Relaxed surfaces of Pt2GaGe2 (P63/mmc)

Miller indices refer to the conventional cell with roughly a = 4.0 Å, c = 12.6 Å. A slab's termination, or an adsorbate's site, needn't be the most stable one. Unless it was free, the lattice is the bulk crystal's, which may come from another functional.

A (0001) slab (2 Ga, 4 Ge and 4 Pt atoms), relaxed in RPBE:
10
Lattice="4.0944 0 0 -2.0472 3.5458 0 0 0 25.3298" pbc="T T F"
Ge 0 2.364 7.317
Pt 2.047 1.182 8.096
Ga 0 0 9.501
Pt 2.047 1.182 10.884
Ge 0 2.364 11.808
Ge 2.047 1.182 13.522
Pt 0 2.364 14.446
Ga 0 0 15.829
Pt 0 2.364 17.233
Ge 2.047 1.182 18.013

A (0001) slab with CO added as an adsorbate (1 C, 6 Ga, 12 Ge, 1 O and 12 Pt atoms), relaxed in RPBE with the first 21 atoms held:
32
Lattice="0 7.0917 0 -6.1416 3.5458 0 0 0 25.3298" pbc="T T F"
Ge -4.094 2.364 6.067
Ge 0 2.364 6.067
Ge -2.047 5.91 6.067
Pt -2.047 1.182 6.846
Pt -4.094 4.728 6.846
Pt 0 4.728 6.846
Ga 0 0 8.251
Ga -2.047 3.546 8.251
Ga -4.094 7.092 8.251
Pt -2.047 1.182 9.634
Pt -4.094 4.728 9.634
Pt 0 4.728 9.634
Ge -4.094 2.364 10.558
Ge 0 2.364 10.558
Ge -2.047 5.91 10.558
Ge -2.047 1.182 12.272
Ge -4.094 4.728 12.272
Ge 0 4.728 12.272
Pt -4.094 2.364 13.196
Pt 0 2.364 13.196
Pt -2.047 5.91 13.196
Ga -0.001 0 14.606
Ga -2.047 3.546 14.606
Ga -4.095 7.091 14.605
Pt 0 2.364 15.977
Pt -2.049 5.91 15.977
Pt -4.095 9.455 15.976
Ge -2.047 1.183 16.751
Ge -4.095 4.726 16.753
Ge -0.001 4.729 16.751
C -4.245 5.887 20.826
O -4.338 6.966 21.181

A (0001) slab with CO added as an adsorbate (1 C, 6 Ga, 12 Ge, 1 O and 12 Pt atoms), relaxed in RPBE with the first 21 atoms held:
32
Lattice="0 7.0917 0 -6.1416 3.5458 0 0 0 25.3298" pbc="T T F"
Ge -4.094 2.364 6.067
Ge 0 2.364 6.067
Ge -2.047 5.91 6.067
Pt -2.047 1.182 6.846
Pt -4.094 4.728 6.846
Pt 0 4.728 6.846
Ga 0 0 8.251
Ga -2.047 3.546 8.251
Ga -4.094 7.092 8.251
Pt -2.047 1.182 9.634
Pt -4.094 4.728 9.634
Pt 0 4.728 9.634
Ge -4.094 2.364 10.558
Ge 0 2.364 10.558
Ge -2.047 5.91 10.558
Ge -2.047 1.182 12.272
Ge -4.094 4.728 12.272
Ge 0 4.728 12.272
Pt -4.094 2.364 13.196
Pt 0 2.364 13.196
Pt -2.047 5.91 13.196
Ga -2.041 3.542 14.617
Ga -4.094 7.098 14.616
Ga -0.005 7.088 14.616
Pt -4.094 2.367 15.988
Pt -6.138 5.908 15.988
Pt -2.05 5.908 15.988
Ge -2.047 1.182 16.747
Ge 0 4.728 16.747
Ge -4.095 4.728 16.864
C -4.07 4.714 19.01
O -4.035 4.693 20.16

A (0001) slab with CO added as an adsorbate (1 C, 6 Ga, 12 Ge, 1 O and 12 Pt atoms), relaxed in RPBE with the first 21 atoms held:
32
Lattice="0 7.0917 0 -6.1416 3.5458 0 0 0 25.3298" pbc="T T F"
Ge -4.094 2.364 6.067
Ge 0 2.364 6.067
Ge -2.047 5.91 6.067
Pt -2.047 1.182 6.846
Pt -4.094 4.728 6.846
Pt 0 4.728 6.846
Ga 0 0 8.251
Ga -2.047 3.546 8.251
Ga -4.094 7.092 8.251
Pt -2.047 1.182 9.634
Pt -4.094 4.728 9.634
Pt 0 4.728 9.634
Ge -4.094 2.364 10.558
Ge 0 2.364 10.558
Ge -2.047 5.91 10.558
Ge -2.047 1.182 12.272
Ge -4.094 4.728 12.272
Ge 0 4.728 12.272
Pt -4.094 2.364 13.196
Pt 0 2.364 13.196
Pt -2.047 5.91 13.196
Ga -0.003 0.061 14.619
Ga -1.996 3.514 14.619
Ga -4.099 7.09 14.576
Pt -3.974 2.313 15.964
Pt -2.031 6.039 15.964
Pt -0.037 2.346 16.095
Ge -3.985 4.685 16.607
Ge -6.123 8.391 16.609
Ge -2.345 8.101 17.315
C -0.641 2.006 18.037
O -0.221 2.265 19.12
